Relaxed point defects in Sr7W4O19 (C2/m)

Each is one defect in a periodic cell, named by the atoms that it adds and removes. Nearby atoms may have rearranged, and its site needn't be the most stable one. Unless it was free, the lattice is the bulk crystal's, which may come from another functional.

One interstitial Co atom (CoO57Sr21W12, charge +3), loosely relaxed in r2SCAN:
91
Lattice="-1.4906 0 10.3359 6.8632 -8.3958 0.0035 6.8632 8.3958 0.0035" pbc="T T T"
O 6.88 -5.572 0.038
O 6.835 0.024 0.032
O 6.901 5.627 0.005
Sr 2.86 -2.793 0.791
Sr 9.61 -0.007 0.861
Sr 2.721 2.816 0.862
O 9.478 -2.904 1.21
O 2.464 -0.087 1.154
O 9.345 2.772 1.158
O 4.94 -4.323 1.318
O 4.864 1.346 1.346
O 11.895 1.294 1.349
O 11.735 -1.572 1.417
O 5.057 -1.428 1.354
O 4.997 4.252 1.415
W 6.048 -5.692 1.833
W 6.027 0.062 1.829
W 6.395 5.616 1.777
O 7.659 -6.785 2.224
O 7.641 -1.274 2.207
O 7.399 1.446 2.214
O 7.338 -4.071 2.263
O 7.65 4.369 2.276
O 7.356 7.109 2.256
Co 10.878 -2.888 2.454
W 8.466 -2.773 2.931
W 2.024 0.048 2.939
W 8.887 2.701 2.935
O 9.84 -4.137 3.464
Sr 5.097 -2.848 3.493
O 9.949 -1.61 3.528
O 2.945 -1.417 3.523
Sr 12.103 -0.056 3.535
O 9.873 1.298 3.507
Sr 5.26 2.772 3.528
O 3.065 -4.365 3.624
O 3.123 1.312 3.615
O 5.564 5.52 3.606
O 5.713 -5.663 3.656
O 5.734 -0.08 3.658
O 0.777 0.081 4.407
O 7.644 2.779 4.419
O 7.55 -2.711 4.526
Sr 8.14 -5.671 4.705
Sr 8.122 -0.018 4.747
Sr 8.181 5.506 4.724
Sr 4.167 -5.658 5.679
Sr 4.165 -0.04 5.671
Sr 4.093 5.546 5.675
O 4.615 -2.787 5.897
O 11.487 0.022 5.931
O 4.629 2.812 5.928
O 6.573 5.551 6.576
O 6.573 -5.653 6.661
O 2.338 -1.483 6.739
O 6.57 -0.012 6.678
O 9.19 -4.286 6.756
O 9.227 -1.387 6.793
Sr 0.164 0.003 6.813
O 9.211 1.328 6.794
O 2.383 1.393 6.808
Sr 7.02 2.743 6.834
O 9.235 4.199 6.779
Sr 6.962 -2.816 6.914
W 3.4 -2.816 7.393
W 10.266 -0.023 7.432
W 3.398 2.784 7.419
O 4.778 -4.224 8.079
O 4.7 -1.322 8.102
O 4.765 1.374 8.131
O 4.698 4.31 8.117
O 4.789 6.956 8.09
O 4.692 -6.911 8.158
W 6.173 5.584 8.351
W 6.155 -5.607 8.456
W 6.143 -0.01 8.473
O 7.256 -4.25 9.023
O 0.405 -1.466 8.962
O 7.269 1.339 9.026
O 0.378 1.406 9.007
O 7.215 4.207 8.988
O 7.205 -1.394 9.06
O 2.9 -2.833 9.177
O 9.772 -0.072 9.208
O 2.903 2.804 9.197
Sr 2.635 0.029 9.344
Sr 9.516 -2.811 9.377
Sr 9.503 2.778 9.354
Sr -1.417 0.036 10.245
Sr 5.273 -2.819 10.251
Sr 5.412 2.75 10.265

One interstitial Co atom (CoO57Sr21W12, charge +1, atomic moments summing to 1.9 μB), loosely relaxed in r2SCAN:
91
Lattice="-1.4906 0 10.3359 6.8632 -8.3958 0.0035 6.8632 8.3958 0.0035" pbc="T T T"
O 6.87 -5.644 0.01
O 7.141 5.625 0.045
Sr 2.662 2.606 0.809
Sr 2.776 -2.82 0.859
Sr 9.601 -0.07 0.905
O 5.044 4.318 0.934
O 2.438 -0.041 1.147
O 9.3 2.876 1.132
O 9.517 -2.731 1.215
O 5.084 -4.167 1.348
O 4.875 -1.299 1.311
O 12.078 -1.309 1.274
O 11.75 1.503 1.336
O 5.023 1.442 1.386
W 6.054 0.003 1.833
W 6.229 5.622 1.755
W 6.086 -5.628 1.854
O 7.381 -7.096 2.209
O 7.688 -4.373 2.234
O 7.307 -1.572 2.157
O 7.633 1.159 2.229
O 7.258 4.018 2.298
Co 3.98 4.896 2.382
O 7.69 6.712 2.376
W 1.972 0.002 2.943
W 8.819 2.786 2.907
W 8.625 -2.74 2.985
O 2.907 -4.157 3.479
Sr 5.143 -2.762 3.488
O 9.668 -1.311 3.526
Sr 12.052 -0.007 3.486
O 2.965 1.438 3.473
O 9.946 1.527 3.591
Sr 5.325 2.662 3.596
O 5.478 5.617 3.572
O 5.703 -5.54 3.665
O 3.07 -1.251 3.689
O 5.699 0.021 3.667
O 9.799 -4.019 3.886
O 0.725 -0.011 4.416
O 7.461 -2.788 4.489
O 7.645 2.686 4.468
Sr 8.081 -5.58 4.691
Sr 8.095 0.107 4.734
Sr 8.085 5.638 4.687
Sr 4.12 -5.553 5.635
Sr 4.146 0.022 5.689
Sr 4.109 5.644 5.698
O 4.601 -2.888 5.903
O 11.475 -0.077 5.914
O 4.652 2.742 5.944
O 6.532 -5.583 6.644
O 6.508 5.548 6.602
O 6.56 -0.01 6.673
O 2.332 1.486 6.679
O 9.171 4.272 6.72
O 2.377 -1.413 6.782
O 9.174 -1.326 6.778
Sr 0.14 0.053 6.805
O 9.249 1.394 6.806
O 9.234 -4.198 6.875
Sr 6.956 -2.771 6.86
Sr 7.02 2.802 6.861
W 3.38 -2.812 7.398
W 10.256 0 7.426
W 3.392 2.787 7.424
O 4.791 -7.051 8.1
O 4.625 -4.374 8.111
O 4.796 -1.469 8.083
O 4.656 1.213 8.094
O 4.764 4.155 8.192
O 4.656 6.827 8.151
W 6.122 -5.603 8.443
W 6.175 5.585 8.419
W 6.136 -0.014 8.472
O 0.397 -1.398 8.855
O 7.308 4.235 8.936
O 7.191 -4.217 8.998
O 0.394 1.435 8.976
O 7.212 1.37 9.01
O 7.245 -1.367 9.053
O 2.88 -2.799 9.178
O 9.731 0.014 9.191
O 2.843 2.646 9.165
Sr 9.456 -2.811 9.308
Sr 2.649 -0.051 9.349
Sr 9.493 2.76 9.419
Sr 5.331 -2.832 10.292
Sr -1.456 0.009 10.255
O 5.321 -0.03 10.335
Sr 5.373 2.769 10.31

One interstitial Co atom (CoO57Sr21W12, charge -1), loosely relaxed in r2SCAN:
91
Lattice="-1.4906 0 10.3359 6.8632 -8.3958 0.0035 6.8632 8.3958 0.0035" pbc="T T T"
Sr 6.834 2.797 0.009
O 6.887 5.679 0.025
O 7.076 -0.03 0.076
O 5.017 1.206 0.761
Sr 2.646 3.091 0.839
Sr 2.759 -2.754 0.916
Sr 9.569 0.009 0.933
O 9.322 -2.775 1.137
O 2.502 -0.17 1.094
O 9.27 2.709 1.14
O 4.88 -4.337 1.32
O 5.157 -1.532 1.327
O 11.744 -1.498 1.313
O 11.956 1.354 1.352
O 5.065 4.169 1.354
W 6.108 -5.585 1.865
W 6.006 0.028 1.909
W 6.075 5.616 1.856
Co 3.831 0.911 2.134
O 7.7 -6.78 2.198
O 7.354 -4.079 2.192
O 7.697 -1.146 2.343
O 7.193 1.594 2.315
O 7.645 4.446 2.25
O 7.274 7.166 2.263
W 8.791 -2.731 2.935
W 1.882 -0.052 2.942
W 8.771 2.785 2.919
O 9.794 -4.198 3.462
Sr 5.21 -2.812 3.492
O 2.838 -1.507 3.538
Sr 12.066 -0.031 3.503
O 9.739 1.33 3.47
O 3.061 -4.366 3.606
Sr 5.237 2.902 3.593
O 5.7 -5.662 3.669
O 9.942 -1.526 3.696
O 5.672 5.55 3.678
O 5.729 -0.292 3.778
O 3.102 1.237 3.796
O 7.595 -2.817 4.446
O 0.679 0.158 4.489
O 7.621 2.903 4.487
Sr 8.126 -5.656 4.677
Sr 8.045 -0.07 4.711
Sr 8.084 5.483 4.718
Sr 4.106 -5.653 5.636
Sr 4.138 -0.081 5.658
Sr 4.107 5.548 5.662
O 4.603 -2.74 5.911
O 11.468 0.077 5.907
O 4.648 2.906 5.967
O 6.513 -5.607 6.632
O 9.173 -4.301 6.675
O 2.301 -1.491 6.748
O 6.485 0.054 6.685
O 9.163 1.304 6.708
O 6.52 5.594 6.654
Sr 6.987 -2.832 6.824
O 9.246 -1.403 6.813
Sr 0.105 -0.017 6.816
O 9.236 4.192 6.797
O 2.392 1.383 6.87
Sr 7.002 2.743 6.873
W 3.383 -2.809 7.421
W 10.247 0.01 7.418
W 3.383 2.809 7.442
O 4.587 -6.795 8.094
O 4.786 -4.123 8.094
O 4.605 4.429 8.13
O 4.801 7.098 8.112
O 4.615 -1.232 8.155
O 4.763 1.494 8.209
W 6.107 -5.58 8.442
W 6.138 0.009 8.528
W 6.127 5.608 8.465
O 7.241 -1.413 8.895
O 7.242 -4.226 8.961
O 0.407 -1.442 8.968
O 0.305 1.411 8.956
O 7.308 1.358 8.979
O 7.186 4.205 8.987
O 2.839 -2.837 9.183
O 9.719 0.01 9.186
O 2.794 2.978 9.162
Sr 2.554 -0.019 9.275
Sr 9.506 -2.717 9.384
Sr 9.487 2.799 9.461
O 5.366 -5.547 10.317
Sr 5.361 -2.753 10.314
Sr -1.46 0.02 10.331

One interstitial Co atom (CoO57Sr21W12, atomic moments summing to 1 μB), loosely relaxed in r2SCAN:
91
Lattice="-1.4906 0 10.3359 6.8632 -8.3958 0.0035 6.8632 8.3958 0.0035" pbc="T T T"
O 6.862 5.668 0.027
O 7.076 -0.03 0.06
Sr 2.611 3.092 0.803
Sr 2.747 -2.761 0.899
Sr 9.591 0.012 0.898
O 5.047 1.24 0.873
O 9.315 -2.776 1.141
O 2.548 -0.191 1.141
O 9.272 2.693 1.145
O 4.874 -4.325 1.33
O 5.165 -1.503 1.324
O 11.736 -1.507 1.321
O 11.953 1.356 1.351
O 5.05 4.155 1.367
W 6.095 -5.58 1.859
W 6.115 -0.023 1.886
W 6.061 5.601 1.85
Co 3.774 0.906 2.117
O 7.699 -6.792 2.196
O 7.354 -4.076 2.199
O 7.648 4.447 2.241
O 7.704 -1.126 2.317
O 7.194 1.597 2.311
O 7.264 7.173 2.255
W 8.813 -2.77 2.939
W 8.784 2.797 2.923
W 1.825 -0.06 2.965
Sr 5.196 -2.821 3.499
Sr 12.037 -0.034 3.501
O 9.74 1.342 3.486
O 2.936 4.174 3.463
O 3.065 -4.35 3.605
O 2.832 -1.475 3.572
Sr 5.253 2.911 3.597
O 5.702 -5.663 3.667
O 9.936 -1.539 3.685
O 5.73 -0.207 3.739
O 5.676 5.529 3.679
O 3.056 1.243 3.789
O 7.592 -2.787 4.427
O 0.643 0.13 4.494
O 7.612 2.908 4.476
Sr 8.107 -5.659 4.688
Sr 8.07 -0.074 4.718
Sr 8.081 5.484 4.726
Sr 4.107 -5.654 5.638
Sr 4.128 -0.079 5.655
Sr 4.126 5.558 5.682
O 4.601 -2.729 5.912
O 11.461 0.073 5.91
O 4.649 2.902 5.954
O 6.517 -5.618 6.633
O 9.179 -4.297 6.679
O 6.492 0.049 6.663
O 9.163 1.309 6.718
O 6.533 5.595 6.666
Sr 6.991 -2.835 6.815
O 2.298 -1.483 6.758
O 9.243 -1.403 6.814
Sr 0.099 -0.022 6.838
O 9.235 4.197 6.799
O 2.39 1.387 6.858
Sr 7.003 2.755 6.873
W 3.379 -2.803 7.421
W 10.244 0.008 7.418
W 3.387 2.807 7.435
O 4.596 -6.805 8.102
O 4.783 -4.132 8.086
O 4.616 4.417 8.128
O 4.801 7.086 8.106
O 4.619 -1.225 8.153
O 4.766 1.485 8.197
W 6.105 -5.583 8.437
W 6.147 0.007 8.495
W 6.13 5.608 8.471
O 7.242 -1.414 8.886
O 7.24 -4.222 8.952
O 0.402 -1.441 8.998
O 0.307 1.417 8.977
O 7.306 1.355 8.972
O 7.192 4.21 9.003
O 2.853 -2.832 9.188
O 9.73 0.002 9.191
O 2.804 2.951 9.161
Sr 2.582 0.008 9.295
Sr 9.506 -2.728 9.366
Sr 9.487 2.808 9.447
Sr 5.376 -8.375 10.321
O 5.363 -5.534 10.324
Sr 5.371 -2.769 10.289
Sr 5.359 2.801 10.333

One interstitial Co atom (CoO57Sr21W12, charge +2, atomic moments summing to 1 μB), loosely relaxed in r2SCAN:
91
Lattice="-1.4906 0 10.3359 6.8632 -8.3958 0.0035 6.8632 8.3958 0.0035" pbc="T T T"
O 6.879 -5.556 0.022
O 6.835 0.058 0.025
Sr 2.84 -2.763 0.806
Sr 9.624 0.033 0.849
Sr 2.713 2.813 0.873
O 2.448 -0.098 1.145
O 9.456 -2.992 1.207
O 9.342 2.737 1.156
O 4.912 -4.334 1.31
O 5.083 -1.442 1.349
O 5.198 4.139 1.31
O 11.708 -1.59 1.394
O 4.835 1.305 1.356
O 11.925 1.307 1.352
W 6.038 0.057 1.834
W 6.357 5.593 1.772
W 6.067 -5.658 1.851
O 7.68 -6.752 2.223
O 7.681 -1.238 2.189
O 7.354 1.49 2.225
O 7.299 -4.039 2.26
O 7.761 4.467 2.27
O 7.295 7.161 2.264
Co 10.87 -2.937 2.456
W 8.527 -2.74 2.948
W 1.989 0.025 2.931
W 8.878 2.728 2.935
Sr 5.12 -2.858 3.49
O 2.92 -1.442 3.498
Sr 12.081 -0.077 3.518
O 9.845 1.303 3.497
Sr 5.238 2.766 3.518
O 2.958 4.216 3.481
O 3.109 1.275 3.623
O 5.597 5.474 3.61
O 5.702 -5.678 3.663
O 3.095 -4.387 3.657
O 9.84 -1.569 3.716
O 5.734 -0.1 3.66
O 0.758 0.089 4.413
O 7.627 2.818 4.412
O 7.504 -2.777 4.509
Sr 8.135 -5.656 4.687
Sr 8.111 -0.018 4.745
Sr 8.153 5.493 4.707
Sr 4.167 -5.671 5.681
Sr 4.158 -0.059 5.66
Sr 4.094 5.535 5.668
O 4.616 -2.755 5.901
O 11.485 0.037 5.927
O 4.637 2.84 5.928
O 6.561 5.521 6.586
O 6.571 -5.661 6.659
O 2.329 -1.491 6.726
O 6.565 -0.05 6.675
O 9.188 -4.29 6.762
O 9.234 -1.403 6.825
Sr 0.161 0.01 6.808
O 9.199 1.311 6.772
O 2.401 1.388 6.797
Sr 7.021 2.75 6.838
O 9.244 4.19 6.784
Sr 6.971 -2.82 6.897
W 3.398 -2.815 7.392
W 10.268 -0.022 7.43
W 3.403 2.785 7.418
O 4.667 -6.881 8.148
O 4.799 -4.194 8.07
O 4.669 -1.29 8.119
O 4.804 1.405 8.108
O 4.82 6.994 8.077
O 4.671 4.335 8.153
W 6.179 5.597 8.37
W 6.154 -5.604 8.459
W 6.142 -0.01 8.472
O 0.449 -1.463 8.921
O 7.276 -4.256 9.002
O 7.292 1.326 9.008
O 0.364 1.397 9.002
O 7.212 4.204 8.991
O 7.193 -1.4 9.072
O 2.903 -2.844 9.177
O 9.78 -0.068 9.211
O 2.894 2.754 9.19
Sr 9.513 -2.808 9.391
Sr 2.636 0.037 9.353
Sr 9.517 2.8 9.376
Sr 5.296 -2.824 10.274
Sr -1.437 0.03 10.265
Sr 5.412 2.759 10.265
O 5.464 5.71 10.337

One interstitial Co atom (CoO57Sr21W12, charge +4, atomic moments summing to 1 μB), loosely relaxed in r2SCAN:
91
Lattice="-1.4906 0 10.3359 6.8632 -8.3958 0.0035 6.8632 8.3958 0.0035" pbc="T T T"
O 6.87 -5.592 0.038
O 6.832 0.029 0.034
O 6.918 5.622 0.005
Sr 2.879 -2.793 0.775
Sr 9.609 0.021 0.845
Sr 2.716 2.778 0.836
O 9.53 -2.879 1.228
O 2.451 -0.083 1.156
O 9.337 2.785 1.163
O 4.953 -4.317 1.319
O 5.054 -1.423 1.349
O 11.743 -1.577 1.417
O 11.881 1.288 1.363
O 4.861 1.357 1.357
O 4.984 4.279 1.414
W 6.042 -5.702 1.826
W 6.018 0.068 1.822
W 6.437 5.616 1.752
O 7.652 -6.789 2.231
O 7.377 -4.075 2.236
O 7.645 -1.301 2.198
O 7.413 1.426 2.216
O 7.613 4.349 2.305
O 7.348 7.099 2.273
Co 10.861 -2.869 2.423
W 2.029 0.06 2.943
W 8.891 2.686 2.941
W 8.402 -2.773 2.982
O 9.833 -4.106 3.449
Sr 5.052 -2.847 3.489
O 9.939 -1.615 3.501
O 2.94 -1.413 3.52
Sr 12.112 -0.043 3.548
O 9.889 1.297 3.514
Sr 5.271 2.759 3.537
O 3.051 -4.364 3.624
O 3.13 1.32 3.615
O 5.487 5.528 3.572
O 5.728 -5.628 3.652
O 5.746 -0.091 3.653
O 0.784 0.089 4.41
O 7.651 2.753 4.425
O 7.518 -2.716 4.553
Sr 8.137 -5.696 4.729
Sr 8.206 5.507 4.739
Sr 8.116 0.018 4.766
Sr 4.174 -5.653 5.683
Sr 4.175 -0.044 5.677
Sr 4.097 5.549 5.7
O 4.607 -2.783 5.895
O 11.483 0.011 5.929
O 4.624 2.826 5.924
O 6.577 5.55 6.56
O 6.579 -5.645 6.665
O 2.338 -1.482 6.745
O 6.576 -0.028 6.682
O 9.19 -4.283 6.771
O 9.225 -1.387 6.8
Sr 0.162 0.005 6.816
O 9.213 1.33 6.799
O 2.387 1.393 6.808
Sr 7.015 2.737 6.838
O 9.235 4.198 6.782
Sr 6.938 -2.818 6.94
W 3.4 -2.818 7.394
W 10.267 -0.021 7.433
W 3.402 2.782 7.42
O 4.783 -4.22 8.08
O 4.7 -1.323 8.107
O 4.78 1.376 8.121
O 4.704 4.316 8.116
O 4.794 6.949 8.087
O 4.7 -6.911 8.151
W 6.183 5.584 8.332
W 6.155 -5.606 8.456
W 6.147 -0.016 8.473
O 7.253 -4.253 9.047
O 0.406 -1.469 8.959
O 7.274 1.333 9.029
O 0.384 1.408 9.005
O 7.216 4.206 8.98
O 7.204 -1.397 9.075
O 2.902 -2.836 9.177
O 9.785 -0.077 9.212
O 2.919 2.8 9.201
Sr 9.512 -2.809 9.325
Sr 2.641 0.022 9.325
Sr 9.507 2.784 9.335
Sr 5.257 -2.82 10.246
Sr -1.414 0.047 10.229
Sr 5.425 2.734 10.248

One interstitial C atom (CO57Sr21W12, charge +2), loosely relaxed in r2SCAN:
91
Lattice="-1.4906 0 10.3359 6.8632 -8.3958 0.0035 6.8632 8.3958 0.0035" pbc="T T T"
O 7.006 -5.66 0.128
O 7.008 5.709 0.113
Sr 2.701 -2.888 0.773
Sr 2.691 2.885 0.8
O 2.493 -0.131 0.908
Sr 9.635 0.015 0.914
O 9.316 -2.899 1.191
O 9.304 2.874 1.166
O 5.016 -4.256 1.347
O 11.789 -1.467 1.289
O 11.839 1.412 1.302
O 5.084 4.212 1.358
O 4.748 -1.281 1.605
O 4.632 1.231 1.594
W 6.074 -5.636 1.868
W 6.188 0.015 1.89
W 6.087 5.632 1.865
O 7.458 -1.327 2.139
O 7.283 1.521 2.12
O 7.513 -7.153 2.335
O 7.516 -4.339 2.379
O 7.642 4.484 2.356
O 7.332 7.304 2.372
W 3.216 -0.027 2.574
W 8.841 -2.871 2.973
C 1.056 0.029 3.006
W 8.829 2.871 2.952
O 9.743 1.365 3.433
O 9.834 -1.445 3.534
Sr 11.938 -0.011 3.501
Sr 5.241 2.85 3.547
Sr 5.263 -2.895 3.553
O 5.651 -5.716 3.673
O 3.085 -4.319 3.685
O 3.202 -1.455 3.704
O 5.727 0.013 3.728
O 3.196 1.375 3.746
O 3.037 4.242 3.665
O 5.658 5.646 3.671
O 0.652 0.059 4.339
O 7.601 -2.689 4.433
O 7.598 2.771 4.419
Sr 8.118 -5.736 4.647
Sr 8.114 5.699 4.646
Sr 8.123 -0.031 4.756
Sr 4.123 -5.623 5.695
Sr 4.115 5.589 5.678
Sr 4.173 -0.011 5.769
O 11.452 0.026 5.932
O 4.642 -2.909 5.983
O 4.63 2.926 5.98
O 6.524 -5.597 6.647
O 6.513 5.574 6.627
O 6.606 -0.02 6.721
O 9.166 -4.244 6.795
O 2.356 -1.469 6.753
O 9.208 -1.375 6.821
Sr 0.137 0.005 6.781
O 2.367 1.441 6.787
O 9.191 1.353 6.802
Sr 7.019 2.795 6.843
O 9.193 4.215 6.82
Sr 7.02 -2.8 6.862
W 3.381 -2.828 7.433
W 3.375 2.829 7.432
W 10.243 -0.001 7.455
O 4.717 -1.334 8.087
O 4.763 1.383 8.074
O 4.723 6.982 8.146
O 4.686 -6.928 8.17
O 4.68 -4.294 8.223
O 4.631 4.348 8.218
W 6.134 -5.614 8.443
W 6.131 5.623 8.425
W 6.11 0.004 8.487
O 0.404 -1.426 8.888
O 0.382 1.416 8.936
O 7.222 -4.224 8.994
O 7.197 4.215 8.974
O 7.195 1.345 9.13
O 2.889 -2.766 9.218
O 7.162 -1.355 9.151
O 9.69 -0.003 9.209
O 2.89 2.756 9.221
Sr 2.641 0.004 9.314
Sr 9.491 -2.736 9.418
Sr 9.492 2.757 9.401
Sr 5.366 -2.848 10.309
Sr -1.436 0 10.334
O 5.096 0.033 10.337
Sr 5.374 2.854 10.267

One interstitial C atom (CO57Sr21W12, charge +4), loosely relaxed in r2SCAN:
91
Lattice="-1.4906 0 10.3359 6.8632 -8.3958 0.0035 6.8632 8.3958 0.0035" pbc="T T T"
O 6.795 5.602 0.016
O 6.939 -0.116 0.113
O 6.959 -5.492 0.157
Sr 2.805 -2.802 0.78
Sr 9.546 0.1 0.76
Sr 2.683 2.703 0.814
O 9.382 -2.612 1.058
O 2.433 -0.001 1.198
O 9.269 2.745 1.163
O 4.938 -4.219 1.327
O 4.962 -1.356 1.348
O 5.022 1.441 1.336
O 11.798 1.421 1.315
O 4.767 4.374 1.381
O 11.796 -1.473 1.506
W 5.987 -5.624 1.827
W 6.022 0.051 1.849
W 6.357 5.55 1.801
O 7.275 4.018 2.175
O 7.49 -6.872 2.304
O 7.652 1.052 2.306
O 7.578 6.799 2.304
O 7.45 -3.961 2.379
W 10.458 -2.737 2.466
O 7.367 -1.734 2.528
W 1.986 0.108 2.98
W 8.83 2.691 2.954
C 7.443 -2.883 3.101
Sr 4.836 -2.79 3.513
Sr 5.221 2.789 3.546
O 9.684 4.219 3.473
O 3.092 4.263 3.485
O 10.036 -1.368 3.569
Sr 12.115 0.098 3.567
O 3.033 1.434 3.59
O 5.502 5.545 3.596
O 5.657 -5.523 3.652
O 2.975 -1.262 3.668
O 5.65 0.019 3.658
O 9.966 1.495 3.662
O 7.419 -2.955 4.393
O 0.721 -0.007 4.42
O 7.581 2.707 4.398
Sr 8.113 -0.062 4.648
Sr 8.099 -5.515 4.668
Sr 8.113 5.665 4.758
Sr 4.127 -5.582 5.7
Sr 4.121 0.037 5.684
Sr 4.115 5.605 5.746
O 4.572 -2.838 5.92
O 11.491 0.086 5.985
O 4.602 2.761 5.953
O 6.532 0.016 6.632
O 6.554 5.59 6.608
O 6.535 -5.608 6.674
O 9.192 -1.325 6.728
O 9.197 -4.221 6.784
O 2.331 -1.419 6.807
Sr 0.147 0.054 6.847
O 9.195 1.393 6.829
O 2.302 1.456 6.771
Sr 7.004 2.771 6.813
O 9.178 4.248 6.795
Sr 6.936 -2.806 6.859
W 3.366 -2.793 7.426
W 10.222 0.02 7.423
W 3.353 2.789 7.42
O 4.697 -4.254 8.148
O 4.726 -1.376 8.107
O 4.731 4.244 8.11
O 4.698 6.899 8.085
O 4.679 -6.899 8.237
O 4.645 1.271 8.175
W 6.125 -0.025 8.418
W 6.134 5.598 8.375
W 6.125 -5.576 8.458
O 7.244 -1.371 8.941
O 7.227 -4.212 9.004
O 0.318 -1.431 9.019
O 0.343 1.438 9.035
O 7.188 1.376 8.985
O 7.206 4.252 9.031
O 2.862 -2.784 9.201
O 9.744 -0.06 9.203
O 2.867 2.82 9.198
Sr 9.493 -2.81 9.283
Sr 2.618 -0.034 9.345
Sr 9.457 2.829 9.325
Sr 5.374 2.744 10.213
Sr 5.351 -8.357 10.269
Sr 5.353 -2.784 10.311

One interstitial C atom (CO57Sr21W12), loosely relaxed in r2SCAN:
91
Lattice="-1.4906 0 10.3359 6.8632 -8.3958 0.0035 6.8632 8.3958 0.0035" pbc="T T T"
O 6.925 -0.01 0.017
Sr 2.706 -2.787 0.89
Sr 9.437 0.241 0.853
Sr 2.807 2.854 0.941
O 2.456 -0.058 1.094
O 9.386 2.769 1.148
O 9.83 -2.779 1.168
O 4.997 -4.218 1.316
O 5.081 -1.468 1.309
O 4.898 1.207 1.315
C 11.086 -2.368 1.424
O 11.946 1.465 1.384
O 11.339 -1.053 1.474
O 5.316 3.805 1.496
W 6.155 -5.552 1.843
W 6.107 -0.028 1.822
W 6.007 5.488 1.871
O 7.61 -4.075 1.984
O 7.232 7.143 2.147
O 7.664 -6.772 2.206
O 7.711 -1.359 2.176
O 7.427 1.401 2.225
O 7.718 4.364 2.316
W 1.898 -0.054 2.852
W 8.839 2.847 2.93
W 8.738 -2.818 3.062
O 2.869 -1.51 3.397
Sr 5.132 -2.819 3.472
Sr 12.071 -0.028 3.529
O 9.859 1.4 3.507
O 2.946 4.148 3.508
O 5.74 -0.158 3.648
O 3.057 1.184 3.587
Sr 5.243 2.651 3.56
O 5.818 -5.445 3.659
O 3.103 -4.333 3.687
O 9.828 -1.562 3.808
O 5.74 5.613 3.784
O 7.527 -2.934 4.438
O 0.733 0.05 4.413
O 7.625 2.739 4.454
Sr 8.157 -5.739 4.714
Sr 8.115 0.072 4.682
Sr 8.053 5.533 4.681
Sr 4.164 -5.652 5.634
Sr 4.097 -0.069 5.62
Sr 4.2 5.541 5.66
O 4.603 -2.683 5.875
O 11.486 0.1 5.902
O 4.62 2.756 5.925
O 6.57 -5.598 6.649
O 6.508 0.005 6.611
O 2.311 -1.479 6.734
O 9.178 1.336 6.714
O 6.564 5.564 6.698
O 9.215 -4.276 6.758
Sr 6.94 -2.861 6.832
O 9.227 -1.38 6.79
Sr 0.122 -0.063 6.827
O 2.358 1.39 6.801
O 9.254 4.192 6.772
Sr 7.016 2.829 6.857
W 3.388 -2.809 7.39
W 10.254 0.018 7.397
W 3.401 2.763 7.428
O 4.814 -4.128 8.043
O 4.658 -6.832 8.077
O 4.641 -1.26 8.111
O 4.693 4.271 8.093
O 4.754 7.021 8.06
O 4.728 1.382 8.157
W 6.129 -0.011 8.412
W 6.158 -5.603 8.462
W 6.132 5.597 8.522
O 7.206 -1.404 8.932
O 7.245 1.359 8.947
O 7.27 -4.24 9.02
O 0.394 -1.429 9.003
O 0.354 1.395 8.969
O 7.238 4.208 9.03
Sr 9.535 -2.8 9.115
O 2.869 -2.819 9.163
O 9.736 0.061 9.164
O 2.858 2.812 9.192
Sr 2.606 -0.012 9.397
Sr 9.549 2.835 9.416
O 5.333 -5.568 10.275
Sr 5.327 -2.785 10.266
Sr 12.191 0.014 10.315
Sr 5.407 2.78 10.304
O 5.323 5.638 10.308

One interstitial C atom (CO57Sr21W12, charge +1, atomic moments summing to 0.8 μB), loosely relaxed in r2SCAN:
91
Lattice="-1.4906 0 10.3359 6.8632 -8.3958 0.0035 6.8632 8.3958 0.0035" pbc="T T T"
O 6.905 0.002 0.012
Sr 9.406 0.237 0.828
Sr 2.735 -2.778 0.873
Sr 2.811 2.855 0.935
O 2.452 -0.061 1.103
O 9.899 -2.779 1.189
O 9.385 2.762 1.157
O 5.005 -4.218 1.32
O 5.072 -1.462 1.31
O 4.892 1.219 1.329
C 11.109 -2.331 1.446
O 11.349 -1.056 1.421
O 11.936 1.458 1.395
O 5.338 3.822 1.509
W 6.149 -5.565 1.839
W 6.095 -0.022 1.821
W 6.11 5.474 1.894
O 7.629 -4.063 1.971
O 7.665 -6.77 2.211
O 7.708 -1.373 2.159
O 7.436 1.391 2.23
O 7.223 7.149 2.16
O 7.747 4.394 2.284
W 1.912 -0.039 2.864
W 8.861 2.811 2.938
W 8.686 -2.827 3.074
O 2.866 -1.505 3.407
Sr 5.112 -2.82 3.47
Sr 12.08 -0.025 3.528
O 9.872 1.386 3.52
O 2.925 4.158 3.521
O 5.744 -0.165 3.647
O 3.066 1.193 3.595
Sr 5.223 2.645 3.564
O 5.827 -5.434 3.656
O 3.101 -4.344 3.683
O 9.83 -1.575 3.763
O 5.75 5.588 3.758
O 0.733 0.056 4.411
O 7.618 2.772 4.429
O 7.514 -2.908 4.459
Sr 8.152 -5.745 4.726
Sr 8.113 0.055 4.687
Sr 8.088 5.517 4.7
Sr 4.178 -5.64 5.647
Sr 4.098 -0.082 5.626
Sr 4.179 5.531 5.644
O 4.586 -2.705 5.875
O 11.494 0.083 5.901
O 4.616 2.789 5.928
O 6.513 -0.011 6.61
O 6.573 -5.598 6.659
O 2.302 -1.489 6.735
O 9.177 1.333 6.702
O 6.567 5.553 6.693
O 9.204 -4.273 6.774
Sr 6.91 -2.859 6.85
O 9.235 -1.384 6.783
Sr 0.128 -0.052 6.825
O 2.361 1.388 6.801
O 9.243 4.182 6.789
Sr 7.013 2.818 6.855
W 3.379 -2.814 7.398
W 10.254 0.025 7.386
W 3.398 2.762 7.427
O 4.812 -4.13 8.049
O 4.655 -6.832 8.074
O 4.635 -1.259 8.102
O 4.74 1.39 8.137
O 4.681 4.289 8.101
O 4.763 7.014 8.058
W 6.124 -0.01 8.408
W 6.159 -5.602 8.47
W 6.123 5.604 8.493
O 7.195 -1.402 8.949
O 7.247 1.356 8.943
O 7.267 -4.241 9.037
O 0.388 -1.438 9.008
O 0.354 1.395 8.975
Sr 9.524 -2.796 9.06
O 7.203 4.223 9.057
O 2.866 -2.823 9.171
O 9.745 0.041 9.156
O 2.869 2.805 9.195
Sr 2.606 -0.003 9.395
Sr 9.548 2.834 9.414
O 5.328 -5.577 10.282
Sr 5.306 -2.782 10.263
Sr 12.213 0.014 10.305
Sr 5.396 2.775 10.293
O 5.27 5.676 10.322
